Relaxed structures from a DFT study of interstitial H near the interface of nitrided SiO2 on 4H-SiC(11-20)

They can include metastable forms and reference structures, such as a clean host or a free molecule. Learned potentials proposed many of the starting structures, and made any amorphous part.

A periodic cell (C136H9N24O120Si214, net moment 1 μB), relaxed in HSE06:
503
Lattice="10.6618 10.0772 0 -10.6618 10.0772 0 0.2082 1.0451 27.3764" pbc="T T T"
Si -8.03 10.243 0.614
Si 2.631 10.25 0.614
C -7.94 12.203 0.578
C 2.721 12.209 0.581
Si 0.948 2.88 0.654
Si -0.711 5.385 0.694
Si -4.464 7.814 0.728
Si 6.201 7.815 0.728
C -4.36 9.687 0.718
C 6.302 9.689 0.718
Si -2.65 10.481 0.741
Si 8.013 10.481 0.742
Si 0.948 12.96 0.656
Si -0.711 15.464 0.695
Si 4.593 5.28 0.791
Si 0.93 7.848 0.777
Si -4.4 12.928 0.803
Si 6.261 12.929 0.803
Si 4.589 15.36 0.799
Si 0.939 17.917 0.788
N -4.453 4.602 0.917
N 0.871 4.64 0.867
N -6.033 7.033 0.927
N 4.631 7.032 0.923
N -0.65 7.135 0.915
N -9.656 9.6 0.87
N 1.004 9.608 0.868
N -2.815 12.227 0.931
N 7.845 12.227 0.931
N -4.449 14.679 0.915
N 0.873 14.72 0.87
N -0.646 17.211 0.918
C 0.037 2.122 2.144
C -1.731 4.667 2.133
C -7.043 9.655 2.14
C 3.619 9.662 2.137
C 0.038 12.206 2.146
C -1.729 14.744 2.135
Si 0.075 0.235 2.184
Si -1.753 2.775 2.189
C 3.586 4.621 2.216
Si -3.499 5.282 2.212
Si 1.819 5.265 2.22
C -3.455 7.169 2.165
C 1.874 7.16 2.225
C 7.209 7.169 2.165
Si -7.013 7.749 2.222
Si -1.682 7.796 2.193
Si 3.652 7.76 2.213
C -1.7 9.699 2.167
C 8.962 9.698 2.167
Si -5.286 10.336 2.215
Si 0.072 10.318 2.184
Si 5.376 10.341 2.214
Si -7.081 12.809 2.212
Si 3.58 12.82 2.216
Si -1.754 12.854 2.191
C 3.579 14.716 2.235
Si 1.817 15.348 2.217
Si -3.499 15.358 2.214
C 1.878 17.228 2.233
Si -1.678 17.873 2.194
C -5.317 12.217 2.261
C 5.343 12.222 2.261
Si 0.912 2.741 3.731
Si -0.846 5.279 3.733
Si -4.362 7.795 3.741
Si 6.309 7.8 3.74
C -4.375 9.686 3.738
C 0.936 9.692 3.75
C 6.288 9.692 3.738
Si -7.944 10.291 3.719
Si -2.594 10.324 3.742
Si 2.718 10.296 3.719
Si 8.07 10.326 3.742
C -7.972 12.189 3.737
C 2.69 12.194 3.737
Si 0.915 12.828 3.732
Si -0.841 15.359 3.734
C 0.915 4.626 3.756
C -4.378 4.66 3.77
Si 4.479 5.269 3.771
H 2.722 6.068 3.769
C -6.142 7.172 3.777
C -0.833 7.182 3.758
C 4.526 7.184 3.775
Si 0.949 7.804 3.762
C -9.724 9.684 3.75
C -2.601 12.226 3.761
C 8.062 12.227 3.761
Si -4.393 12.842 3.773
Si 6.271 12.844 3.773
C -4.38 14.736 3.769
C 0.933 14.72 3.759
Si 4.494 15.35 3.772
C -0.829 17.259 3.759
Si 0.958 17.868 3.763
Si 0.059 0.236 5.29
C 0.047 2.128 5.283
Si -1.724 2.76 5.296
C -1.726 4.65 5.28
C 3.613 4.619 5.314
Si -3.498 5.282 5.298
Si 1.834 5.268 5.278
C -3.485 7.176 5.282
C 1.84 7.181 5.298
C 7.178 7.176 5.282
Si -7.041 7.794 5.297
Si -1.713 7.799 5.292
Si 3.625 7.806 5.302
C -7.048 9.683 5.271
C -1.717 9.688 5.283
C 3.614 9.691 5.271
C 8.944 9.687 5.283
Si -5.268 10.312 5.278
Si 0.057 10.319 5.291
Si 5.395 10.318 5.279
C -5.281 12.205 5.295
C 0.047 12.211 5.283
C 5.379 12.212 5.295
Si -7.062 12.816 5.284
Si -1.725 12.838 5.296
Si 3.598 12.827 5.282
C -1.724 14.727 5.279
C 3.603 14.716 5.297
Si 1.826 15.349 5.291
Si -3.499 15.359 5.295
C 1.843 17.245 5.294
Si -1.71 17.876 5.292
Si 0.94 2.756 6.819
C -4.389 4.649 6.83
C 0.942 4.644 6.824
Si -0.83 5.279 6.818
Si 4.5 5.272 6.833
C -6.156 7.171 6.832
C -0.825 7.173 6.824
C 4.507 7.171 6.833
Si -4.381 7.797 6.816
Si 0.947 7.8 6.831
Si 6.282 7.798 6.816
C -9.715 9.682 6.83
C -4.384 9.685 6.816
C 0.946 9.688 6.831
C 6.277 9.686 6.815
Si -7.941 10.313 6.817
Si -2.609 10.319 6.821
Si 2.721 10.319 6.818
Si 8.054 10.319 6.82
C -7.949 12.204 6.825
C -2.616 12.213 6.832
C 2.714 12.21 6.824
C 8.046 12.213 6.831
Si -4.393 12.836 6.826
Si 0.939 12.834 6.82
Si 6.269 12.838 6.827
C -4.385 14.726 6.831
C 0.941 14.722 6.826
Si -0.832 15.356 6.819
Si 4.496 15.353 6.829
C -0.823 17.25 6.824
Si 0.952 17.871 6.824
C -3.488 7.173 8.345
C 7.174 7.174 8.345
Si -5.275 10.319 8.348
Si 5.387 10.32 8.348
C 0.051 2.131 8.357
Si -1.725 2.757 8.366
C -1.723 4.645 8.355
C 3.606 4.646 8.364
Si -3.496 5.281 8.359
Si 1.83 5.276 8.356
C 1.842 7.171 8.353
Si -7.045 7.797 8.364
Si -1.714 7.796 8.354
Si 3.616 7.797 8.364
C -7.051 9.686 8.358
C -1.717 9.686 8.357
C 3.61 9.688 8.357
C 8.945 9.685 8.357
Si 0.057 10.318 8.372
C -5.283 12.212 8.354
C 0.05 12.21 8.358
C 5.378 12.213 8.354
Si -7.059 12.834 8.364
Si -1.726 12.834 8.367
Si 3.603 12.835 8.364
C -1.722 14.723 8.357
C 3.606 14.724 8.361
Si -3.495 15.358 8.359
Si 1.831 15.354 8.358
C 1.842 17.248 8.352
Si -1.713 17.873 8.354
Si 0.058 20.393 8.37
Si 0.932 2.752 9.897
C 0.939 4.641 9.89
C -4.388 4.65 9.892
Si -0.837 5.273 9.893
Si 4.5 5.28 9.892
C -6.148 7.176 9.899
C -0.819 7.169 9.882
C 4.514 7.177 9.899
Si -4.373 7.8 9.878
Si 0.958 7.793 9.886
Si 6.289 7.8 9.878
C -9.713 9.683 9.918
C -4.382 9.687 9.875
C 0.948 9.683 9.918
C 6.28 9.688 9.875
Si -7.938 10.315 9.903
Si -2.606 10.318 9.894
Si 2.724 10.315 9.903
Si 8.056 10.318 9.893
C -7.951 12.21 9.908
C -2.62 12.211 9.905
C 2.711 12.211 9.908
C 8.042 12.211 9.904
Si -4.396 12.839 9.885
Si 0.932 12.83 9.898
Si 6.266 12.839 9.885
C -4.388 14.728 9.893
C 0.939 14.719 9.891
Si -0.836 15.351 9.894
Si 4.5 15.357 9.891
C -0.819 17.246 9.882
Si 0.958 17.87 9.884
C 0.041 2.127 11.43
C -1.738 4.639 11.436
C 3.62 4.655 11.426
Si -3.51 5.285 11.428
Si 1.835 5.266 11.418
C -3.48 7.181 11.403
C 1.854 7.173 11.403
C 7.182 7.181 11.403
Si -7.028 7.797 11.44
Si -1.694 7.798 11.414
Si 3.634 7.797 11.44
C -7.048 9.695 11.446
C -1.719 9.69 11.432
C 3.614 9.695 11.446
C 8.943 9.69 11.432
Si -5.262 10.323 11.405
Si 5.4 10.323 11.405
C -5.281 12.224 11.413
C 0.041 12.204 11.43
C 5.381 12.224 11.413
Si -7.069 12.841 11.448
Si 3.593 12.841 11.448
C -1.738 14.716 11.436
C 3.62 14.732 11.425
Si 1.835 15.343 11.418
Si -3.51 15.362 11.428
C 1.855 17.25 11.403
Si -1.694 17.875 11.413
Si -1.742 2.745 11.453
Si 0.057 10.307 11.469
Si -1.742 12.822 11.453
Si 0.057 20.384 11.468
Si -0.816 5.283 12.943
C -0.767 7.169 12.939
C -4.364 9.692 12.941
C 6.298 9.692 12.941
Si -0.816 15.36 12.943
C -0.767 17.246 12.939
Si 0.889 2.719 12.995
C 0.931 4.623 12.96
Si 4.482 5.288 12.983
C -6.103 7.171 13.003
C 4.559 7.171 13.003
Si -4.338 7.796 12.959
Si 1 7.788 12.956
Si 6.324 7.796 12.959
Si -7.954 10.336 12.99
Si -2.587 10.298 12.998
Si 2.708 10.337 12.99
Si 8.075 10.298 12.997
C -7.997 12.22 13.026
C -2.643 12.203 13.027
C 2.665 12.221 13.026
C 8.019 12.203 13.027
Si -4.412 12.847 12.965
Si 0.889 12.796 12.995
Si 6.25 12.847 12.965
C -4.395 14.737 13.004
C 0.931 14.7 12.96
C 6.267 14.737 13.003
Si 4.482 15.366 12.982
Si 1 17.865 12.955
C 0.953 9.677 13.068
C 0.953 19.754 13.067
N 2.02 7.104 14.215
N -5.441 12.218 14.237
N 5.221 12.218 14.236
N 2.02 17.181 14.215
N -0.089 2.002 14.304
N 3.49 4.625 14.292
N -3.33 7.137 14.251
N -1.647 9.577 14.331
N 9.015 9.577 14.33
N -0.089 12.079 14.304
N 3.49 14.702 14.292
N -3.33 17.214 14.251
Si -3.416 5.382 14.447
Si 1.883 5.372 14.388
Si -1.721 7.815 14.412
Si -5.314 10.457 14.356
Si 5.348 10.457 14.356
Si 1.883 15.449 14.388
Si -3.416 15.459 14.447
Si -1.721 17.893 14.412
Si -1.668 2.767 14.517
C -1.661 4.669 14.529
Si -7.071 7.822 14.462
Si 3.59 7.822 14.462
C -7.01 9.687 14.464
C 3.652 9.687 14.464
Si -1.668 12.844 14.518
Si -7.019 12.952 14.453
Si 3.643 12.952 14.452
C -1.661 14.747 14.529
Si -0.063 10.33 14.553
Si -0.063 20.407 14.552
H -7.519 10.042 15.369
H 3.143 10.043 15.369
O -4.322 10.121 15.575
O 6.339 10.121 15.575
O 0.919 5.162 15.704
O -1.016 7.113 15.722
O 0.919 15.239 15.704
O -1.016 17.19 15.722
O -4.197 4.945 15.792
H -2.243 12.351 15.787
H 8.418 12.351 15.786
O -4.198 15.022 15.792
Si -0.679 5.507 15.895
O -6.494 7.327 15.895
O 4.168 7.327 15.895
Si -0.679 15.584 15.896
O -7.511 12.605 15.983
O 3.151 12.606 15.982
O 0.438 9.913 16.076
O 0.438 19.99 16.075
O 4.156 4.684 17.106
O 4.156 14.761 17.105
Si -4.284 10.018 17.156
Si 6.378 10.018 17.156
Si -4.927 15.133 17.209
Si 5.735 15.133 17.209
O -1.112 5.076 17.393
Si -6.038 7.598 17.417
Si 4.624 7.598 17.417
Si -7.325 13.403 17.399
Si 3.337 13.403 17.398
O -1.112 15.154 17.393
O -5.544 9.122 17.608
O 5.118 9.122 17.609
O -2.914 9.335 17.598
O 7.748 9.335 17.598
O -4.835 6.569 17.75
Si 0.528 9.978 17.71
Si 0.527 20.055 17.709
O 5.826 6.569 17.75
O -4.261 11.491 17.765
O 6.401 11.491 17.764
O 0.41 1.447 18.127
O 1.907 3.578 18.074
O 0.411 11.524 18.128
O 1.907 13.656 18.073
O -4.257 14.081 18.226
O 6.405 14.081 18.225
O -8.724 9.419 18.269
O 1.938 9.419 18.269
O 3.417 7.334 18.455
O -6.44 12.591 18.493
O 4.222 12.591 18.493
O 3.417 17.411 18.454
O -0.601 9.168 18.555
O -0.601 19.245 18.555
Si -4.834 12.652 18.698
Si 5.827 12.652 18.698
Si 0.946 2.672 19.009
Si -0.789 5.031 18.973
Si -2.148 9.294 19.011
Si 8.514 9.293 19.011
Si 0.947 12.75 19.009
Si -0.789 15.109 18.973
O 0.436 6.039 19.32
Si -7.925 8.498 19.339
Si 2.736 8.498 19.339
O 0.436 16.117 19.319
O -0.348 3.543 19.416
O -0.347 13.621 19.416
O -2.768 8.033 19.803
O -2.768 18.11 19.803
O -2.044 5.503 19.888
O -2.408 10.598 19.943
O 8.253 10.598 19.943
O -2.044 15.58 19.888
O -6.727 9.299 20.062
O 3.935 9.3 20.063
O -4.357 12.422 20.206
O 6.304 12.423 20.206
O -8.867 12.264 20.291
O 1.797 12.267 20.29
O 1.785 7.895 20.503
O 1.786 17.973 20.502
Si 0.658 6.778 20.746
Si 0.658 16.855 20.745
Si -2.229 6.865 20.764
Si -2.229 16.943 20.764
Si -3.466 11.299 20.955
Si 7.195 11.299 20.955
O -0.762 7.393 21.232
O -0.762 17.471 21.232
O -4.532 10.169 21.444
O 6.13 10.17 21.444
Si -6.11 9.784 21.467
Si 4.551 9.785 21.468
O -6.934 11.117 21.821
O 3.727 11.116 21.823
Si -8.319 11.921 21.755
Si 2.343 11.924 21.755
O 1.029 5.706 21.906
O 1.028 15.783 21.905
O -3.197 6.622 22.023
O -3.197 16.699 22.024
O -2.622 12.057 22.113
O 8.041 12.057 22.113
O -6.352 8.6 22.539
O 4.311 8.601 22.539
O -9.489 11.06 22.483
O 1.171 11.066 22.482
O -7.999 13.241 22.639
O 2.665 13.243 22.64
O -0.986 4.12 22.663
O -0.986 14.197 22.664
O -3.664 14.307 22.949
O 6.998 14.307 22.947
Si -2.346 3.284 23.042
Si -2.346 13.361 23.042
Si 0.179 5.156 23.174
Si 0.179 15.234 23.173
Si -3.821 5.808 23.29
Si -3.82 15.886 23.292
O -5.355 6.323 23.551
O 5.308 6.324 23.553
Si -5.724 7.896 23.843
Si 4.939 7.897 23.844
O -0.475 6.366 23.992
O -0.475 16.444 23.991
O -4.272 8.539 24.073
O 6.391 8.54 24.073
Si -9.643 10.853 24.077
Si 1.018 10.857 24.076
Si 2.323 3.394 24.203
O 1.209 4.542 24.245
Si 2.323 13.474 24.203
O 1.209 14.622 24.244
O -0.529 10.735 24.45
O 10.132 10.736 24.448
O -8.766 9.595 24.539
O 1.9 9.6 24.534
O -2.096 12.86 24.567
O 8.566 12.861 24.567
O -2.967 5.996 24.662
O -2.966 16.074 24.664
O -9.011 12.141 24.824
O 1.65 12.145 24.824
O -3.102 10.521 25.031
O 7.56 10.523 25.03
Si -1.563 6.664 25.125
O -6.665 8.234 25.129
O 3.998 8.238 25.13
O -1.778 8.261 25.061
O -7.062 13.824 25.107
O 3.599 13.828 25.11
Si -1.561 16.742 25.126
O -1.776 18.34 25.061
Si -3.233 8.934 25.213
Si 7.431 8.936 25.212
Si -1.775 11.415 25.203
Si 8.887 11.417 25.202
Si -7.82 9.178 25.778
Si 2.843 9.183 25.775
O -1.128 6.132 26.591
O -3.756 8.404 26.638
O 6.91 8.406 26.638
O -7.276 10.49 26.627
O 3.384 10.495 26.627
Si -6.618 14.071 26.637
Si 4.043 14.072 26.64
O -1.124 16.21 26.591
H 0.418 3.614 26.794
O 1.882 8.379 26.8
O -1.504 11.41 26.788
O 9.158 11.41 26.788
H 0.418 13.696 26.796
O 1.887 18.45 26.806
O 4.119 5.62 26.857
O -5.069 13.55 26.852
O 5.592 13.551 26.852
O 4.114 15.697 26.867
H -4.691 11.078 27.205
H 5.971 11.079 27.204

A periodic cell (C136H9N24O120Si214, charge -1), relaxed in HSE06:
503
Lattice="10.6618 10.0772 0 -10.6618 10.0772 0 0.2082 1.0451 27.3764" pbc="T T T"
Si -8.028 10.243 0.621
Si 2.635 10.248 0.605
C -7.94 12.201 0.584
C 2.717 12.213 0.576
Si 0.943 2.866 0.657
Si -0.713 5.382 0.694
Si -4.462 7.812 0.733
Si 6.181 7.809 0.738
C -4.365 9.686 0.717
C 6.316 9.685 0.715
Si -2.655 10.478 0.744
Si 8.017 10.477 0.742
Si 0.949 12.961 0.656
Si -0.709 15.463 0.7
Si 4.585 5.296 0.808
Si 0.93 7.835 0.774
Si -4.402 12.93 0.807
Si 6.264 12.928 0.806
Si 4.591 15.356 0.804
Si 0.94 17.915 0.793
N -4.449 4.603 0.917
N 0.864 4.62 0.859
N -6.033 7.031 0.928
N 4.621 7.036 0.944
N -0.661 7.13 0.904
N -9.654 9.599 0.873
N 1.005 9.601 0.866
N -2.818 12.225 0.93
N 7.85 12.225 0.929
N -4.454 14.678 0.92
N 0.875 14.723 0.869
N -0.645 17.211 0.918
C -1.728 4.664 2.136
C -7.042 9.652 2.143
C 3.644 9.687 2.086
C 0.037 12.207 2.139
C -1.728 14.742 2.135
Si 0.075 0.232 2.19
C 0.038 2.118 2.15
Si -1.752 2.774 2.192
C 3.579 4.63 2.236
Si -3.495 5.282 2.214
Si 1.812 5.26 2.203
C 1.858 7.113 2.186
C -3.452 7.168 2.166
C 7.213 7.166 2.164
Si -7.011 7.745 2.225
Si -1.67 7.792 2.2
C -1.706 9.697 2.16
C 8.966 9.696 2.169
Si -5.287 10.335 2.217
Si 0.069 10.317 2.181
Si 5.38 10.344 2.203
Si -7.081 12.818 2.22
Si 3.574 12.803 2.227
Si -1.75 12.85 2.189
C 3.581 14.71 2.237
Si 1.819 15.343 2.22
Si -3.499 15.357 2.214
C 1.88 17.225 2.235
Si -1.68 17.871 2.195
Si 3.615 7.777 2.28
C -5.319 12.215 2.263
C 5.349 12.225 2.262
Si 0.917 2.749 3.733
Si -0.834 5.293 3.733
Si -4.359 7.792 3.742
Si 6.305 7.789 3.741
H 2.739 8.453 3.727
C -4.375 9.685 3.74
C 0.889 9.716 3.747
C 6.286 9.688 3.738
Si 2.72 10.193 3.715
Si -7.943 10.29 3.722
Si -2.589 10.318 3.741
Si 8.065 10.321 3.742
C -7.971 12.186 3.74
C 2.691 12.165 3.738
Si 0.929 12.811 3.731
Si -0.838 15.354 3.734
C 0.933 4.635 3.755
C -4.375 4.66 3.771
Si 4.502 5.265 3.772
C 4.56 7.141 3.78
C -6.141 7.169 3.779
C -0.812 7.186 3.757
Si 1.027 7.819 3.751
C -9.722 9.68 3.754
C -2.596 12.22 3.761
C 8.064 12.224 3.762
Si -4.386 12.835 3.774
Si 6.272 12.844 3.773
C -4.371 14.72 3.771
C 0.934 14.714 3.759
Si 4.494 15.344 3.773
C -0.827 17.256 3.76
Si 0.959 17.864 3.765
Si 3.592 7.823 5.241
Si 0.059 0.235 5.29
C 0.049 2.127 5.284
Si -1.722 2.76 5.295
C -1.721 4.648 5.278
C 3.603 4.632 5.296
Si -3.493 5.282 5.296
Si 1.823 5.266 5.292
C 1.826 7.14 5.319
C -3.481 7.175 5.283
C 7.184 7.174 5.285
Si -7.04 7.791 5.297
Si -1.7 7.796 5.282
C -7.047 9.68 5.272
C -1.724 9.686 5.288
C 3.64 9.718 5.316
C 8.947 9.685 5.284
Si -5.268 10.311 5.279
Si 0.051 10.321 5.286
Si 5.398 10.321 5.285
C -5.282 12.204 5.296
C 0.046 12.214 5.288
C 5.386 12.216 5.296
Si -7.063 12.825 5.281
Si -1.722 12.836 5.295
Si 3.593 12.81 5.27
C -1.723 14.725 5.28
C 3.604 14.71 5.298
Si 1.829 15.343 5.289
Si -3.497 15.357 5.295
C 1.845 17.242 5.295
Si -1.711 17.873 5.292
Si 0.939 2.75 6.821
C -4.386 4.649 6.831
C 0.939 4.631 6.83
Si -0.829 5.278 6.817
Si 4.493 5.287 6.821
C -6.154 7.169 6.833
C -0.827 7.171 6.827
C 4.498 7.177 6.818
Si -4.378 7.795 6.813
Si 0.95 7.79 6.822
Si 6.27 7.796 6.809
C -9.713 9.681 6.832
C -4.387 9.683 6.819
C 0.948 9.684 6.829
C 6.287 9.686 6.82
Si -7.94 10.313 6.816
Si -2.61 10.316 6.819
Si 2.727 10.322 6.822
Si 8.056 10.316 6.821
C -7.947 12.204 6.825
C -2.617 12.211 6.832
C 2.712 12.215 6.83
C 8.048 12.212 6.833
Si -4.393 12.838 6.824
Si 0.939 12.834 6.819
Si 6.271 12.837 6.823
C -4.39 14.725 6.829
C 0.941 14.722 6.828
Si 4.497 15.348 6.825
Si -0.831 15.355 6.816
C -0.821 17.249 6.825
Si 0.953 17.869 6.823
C -3.489 7.173 8.348
C 7.173 7.173 8.344
Si 3.618 7.796 8.349
Si -5.275 10.318 8.347
Si 5.387 10.317 8.345
C 0.051 2.126 8.361
Si -1.725 2.755 8.365
C -1.723 4.644 8.358
C 3.606 4.646 8.359
Si -3.495 5.28 8.357
Si 1.831 5.276 8.354
C 1.841 7.17 8.356
Si -7.044 7.795 8.362
Si -1.714 7.795 8.351
C -7.051 9.685 8.36
C -1.718 9.685 8.359
C 3.61 9.688 8.368
C 8.948 9.683 8.36
Si 0.06 10.314 8.365
C -5.283 12.211 8.355
C 0.049 12.208 8.36
C 5.379 12.212 8.354
Si -7.058 12.836 8.361
Si -1.726 12.833 8.364
Si 3.603 12.835 8.361
C -1.724 14.722 8.356
C 3.607 14.724 8.363
Si -3.498 15.358 8.354
Si 1.832 15.353 8.356
C 1.844 17.247 8.354
Si -1.715 17.872 8.351
Si 0.059 20.39 8.37
Si 0.933 2.751 9.896
C -4.388 4.649 9.894
C 0.939 4.64 9.892
Si -0.836 5.273 9.891
Si 4.499 5.281 9.886
C -6.147 7.176 9.901
C -0.819 7.168 9.884
C 4.513 7.177 9.897
Si -4.373 7.799 9.877
Si 0.96 7.792 9.882
Si 6.287 7.798 9.873
C -9.712 9.681 9.921
C -4.382 9.687 9.877
C 0.948 9.683 9.92
C 6.28 9.687 9.877
Si -7.938 10.314 9.902
Si -2.605 10.317 9.891
Si 2.725 10.313 9.904
Si 8.056 10.316 9.892
C -7.95 12.209 9.909
C -2.621 12.211 9.906
C 2.711 12.21 9.911
C 8.042 12.21 9.906
Si -4.396 12.839 9.883
Si 0.932 12.828 9.895
Si 6.266 12.838 9.882
C -4.389 14.727 9.892
C 0.939 14.717 9.892
Si -0.837 15.349 9.891
Si 4.501 15.356 9.889
C -0.819 17.245 9.883
Si 0.958 17.869 9.883
C 0.041 2.126 11.432
C -1.737 4.638 11.437
C 3.62 4.655 11.424
Si -3.509 5.284 11.426
Si 1.835 5.266 11.416
C -3.479 7.181 11.405
C 1.854 7.173 11.405
C 7.182 7.181 11.403
Si -7.027 7.797 11.439
Si -1.693 7.798 11.412
Si 3.634 7.797 11.436
C -7.048 9.694 11.448
C -1.72 9.69 11.433
C 8.943 9.689 11.433
Si -5.261 10.322 11.403
Si 5.4 10.321 11.403
C -5.281 12.223 11.414
C 0.041 12.204 11.432
C 5.381 12.223 11.414
Si -7.069 12.841 11.445
Si 3.592 12.84 11.446
C -1.738 14.716 11.436
C 3.62 14.732 11.426
Si 1.835 15.342 11.416
Si -3.51 15.362 11.425
C 1.855 17.249 11.404
Si -1.694 17.874 11.411
Si -1.742 2.744 11.451
C 3.614 9.694 11.451
Si 0.057 10.306 11.466
Si -1.742 12.821 11.451
Si 0.057 20.383 11.467
Si -0.816 5.282 12.941
C -0.767 7.169 12.941
C -4.364 9.691 12.942
C 6.298 9.691 12.942
Si -0.816 15.359 12.941
C -0.767 17.246 12.94
Si 0.889 2.718 12.994
C 0.931 4.622 12.961
Si 4.481 5.288 12.98
C -6.103 7.17 13.005
C 4.559 7.17 13.004
Si -4.337 7.796 12.958
Si 1.001 7.788 12.955
Si 6.324 7.795 12.956
Si -7.954 10.336 12.989
Si -2.587 10.297 12.996
Si 2.708 10.335 12.991
Si 8.075 10.297 12.996
C -7.997 12.22 13.027
C -2.643 12.202 13.028
C 2.665 12.22 13.028
C 8.019 12.202 13.028
Si -4.412 12.846 12.964
Si 0.889 12.795 12.994
Si 6.25 12.846 12.963
C -4.395 14.737 13.004
C 0.931 14.699 12.961
C 6.267 14.737 13.004
Si 4.482 15.365 12.981
Si 1.001 17.864 12.954
C 0.953 9.676 13.07
C 0.954 19.753 13.069
N 2.019 7.104 14.218
N -5.441 12.218 14.238
N 5.221 12.218 14.238
N 2.019 17.181 14.217
N -0.089 2.002 14.306
N 3.49 4.624 14.293
N -3.33 7.137 14.253
N -1.648 9.577 14.332
N 9.015 9.576 14.332
N -0.089 12.08 14.306
N 3.49 14.702 14.293
N -3.331 17.214 14.252
Si -3.416 5.382 14.444
Si 1.883 5.371 14.386
Si -1.72 7.815 14.411
Si -5.314 10.457 14.354
Si 5.348 10.457 14.354
Si 3.643 12.951 14.45
Si 1.883 15.448 14.386
Si -3.417 15.459 14.444
Si -1.72 17.892 14.411
Si -1.668 2.766 14.516
C -1.661 4.669 14.53
Si -7.072 7.822 14.461
Si 3.591 7.822 14.461
C -7.01 9.687 14.465
C 3.652 9.687 14.467
Si -1.668 12.843 14.516
Si -7.019 12.951 14.45
C -1.661 14.746 14.53
Si -0.063 10.331 14.551
Si -0.063 20.407 14.551
H -7.519 10.043 15.369
H 3.145 10.041 15.372
O -4.325 10.121 15.576
O 6.338 10.123 15.577
O 0.919 5.161 15.705
O -1.016 7.113 15.724
O 0.919 15.239 15.704
O -1.016 17.191 15.723
O -4.195 4.947 15.793
H -2.242 12.353 15.787
H 8.42 12.353 15.787
O -4.196 15.023 15.793
Si -0.678 5.506 15.893
O -6.496 7.329 15.898
O 4.167 7.328 15.898
Si -0.679 15.584 15.893
O -7.512 12.606 15.983
O 3.152 12.606 15.983
O 0.435 9.917 16.078
O 0.437 19.993 16.078
O 4.156 4.685 17.108
O 4.156 14.764 17.106
Si -4.284 10.019 17.156
Si 6.378 10.02 17.156
Si -4.927 15.134 17.207
Si 5.736 15.136 17.207
O -1.11 5.075 17.393
Si -6.038 7.599 17.418
Si 4.624 7.599 17.418
Si -7.325 13.403 17.397
Si 3.337 13.406 17.395
O -1.11 15.155 17.393
O -5.543 9.123 17.612
O 5.122 9.122 17.613
O -2.914 9.336 17.598
O 7.75 9.34 17.597
Si 0.526 9.981 17.71
Si 0.528 20.058 17.71
O -4.836 6.571 17.752
O 5.826 6.569 17.752
O -4.26 11.492 17.766
O 6.399 11.492 17.767
O 0.413 1.448 18.133
O 1.908 3.579 18.076
O 0.414 11.526 18.135
O 1.906 13.66 18.068
O -4.257 14.082 18.226
O 6.405 14.084 18.225
O -8.723 9.422 18.269
O 1.936 9.418 18.267
O 3.419 7.336 18.458
O -6.44 12.59 18.491
O 4.221 12.595 18.492
O 3.419 17.414 18.458
O -0.602 9.171 18.557
O -0.601 19.248 18.558
Si -4.835 12.652 18.698
Si 5.826 12.655 18.698
Si 0.949 2.675 19.014
Si -0.787 5.034 18.972
Si -2.149 9.295 19.011
Si 8.513 9.297 19.011
Si 0.952 12.755 19.011
Si -0.785 15.114 18.972
O 0.437 6.042 19.319
Si -7.924 8.503 19.341
Si 2.735 8.501 19.34
O 0.438 16.124 19.318
O -0.346 3.546 19.418
O -0.343 13.627 19.418
O -2.77 8.035 19.802
O -2.77 18.113 19.801
O -2.044 5.505 19.885
O -2.41 10.6 19.942
O 8.251 10.601 19.943
O -2.041 15.585 19.888
O -6.726 9.306 20.063
O 3.929 9.31 20.061
O -4.36 12.423 20.206
O 6.303 12.427 20.206
O -8.863 12.27 20.295
O 1.81 12.28 20.288
O 1.784 7.897 20.503
O 1.786 17.978 20.504
Si 0.657 6.779 20.747
Si 0.657 16.862 20.746
Si -2.231 6.867 20.763
Si -2.229 16.948 20.764
Si -3.466 11.303 20.956
Si 7.193 11.302 20.955
O -0.764 7.397 21.229
O -0.762 17.481 21.227
O -4.53 10.172 21.444
O 6.126 10.174 21.44
Si -6.109 9.788 21.47
Si 4.548 9.787 21.469
O -6.929 11.122 21.822
O 3.722 11.116 21.83
Si -8.317 11.926 21.761
Si 2.344 11.934 21.758
O 1.024 5.705 21.905
O 1.025 15.789 21.904
O -3.201 6.621 22.019
O -3.195 16.704 22.023
O -2.619 12.064 22.107
O 8.039 12.059 22.11
O -6.352 8.602 22.537
O 4.315 8.594 22.529
O -9.484 11.059 22.483
O 1.159 11.084 22.472
O -7.997 13.244 22.646
O 2.671 13.252 22.641
O -0.989 4.12 22.66
O -0.984 14.202 22.665
O -3.662 14.312 22.941
O 6.995 14.308 22.944
Si -2.349 3.284 23.044
Si -2.345 13.365 23.042
Si 0.174 5.156 23.175
Si 0.179 15.241 23.177
Si -3.824 5.809 23.29
Si -3.82 15.889 23.292
O -5.359 6.324 23.545
O 5.308 6.325 23.549
Si -5.726 7.896 23.845
Si 4.935 7.898 23.845
O -0.483 6.367 23.986
O -0.478 16.451 23.99
O -4.273 8.536 24.071
O 6.386 8.542 24.075
Si -9.644 10.853 24.08
Si 1.014 10.864 24.068
Si 2.322 3.397 24.211
O 1.204 4.542 24.244
Si 2.327 13.481 24.207
O 1.216 14.634 24.242
O -0.534 10.74 24.442
O 10.129 10.739 24.439
O -8.767 9.596 24.54
O 1.903 9.607 24.503
O -2.101 12.861 24.564
O 8.564 12.86 24.566
O -2.97 5.996 24.66
O -2.964 16.072 24.662
O -9.013 12.142 24.824
O 1.641 12.154 24.815
O -3.105 10.521 25.016
O 7.559 10.523 25.03
Si -1.565 6.663 25.129
O -6.669 8.236 25.126
O 3.984 8.236 25.117
O -1.782 8.26 25.058
O -7.066 13.831 25.116
O 3.602 13.831 25.111
Si -1.563 16.746 25.131
O -1.785 18.342 25.062
Si -3.235 8.935 25.214
Si 7.422 8.937 25.223
Si -1.78 11.416 25.201
Si 8.886 11.415 25.205
Si -7.821 9.18 25.783
Si 2.829 9.188 25.762
O -1.13 6.124 26.587
O -3.761 8.408 26.636
O 6.897 8.403 26.642
O -7.277 10.492 26.627
O 3.37 10.502 26.599
Si -6.62 14.076 26.65
Si 4.042 14.073 26.647
O -1.122 16.212 26.591
H 0.418 3.583 26.797
O 1.854 8.386 26.769
O -1.514 11.408 26.784
O 9.167 11.411 26.786
H 0.418 13.706 26.792
O 1.886 18.451 26.807
O 4.114 5.622 26.872
O -5.071 13.552 26.853
O 5.593 13.554 26.852
O 4.118 15.7 26.866
H -4.701 11.076 27.207
H 5.981 11.077 27.205
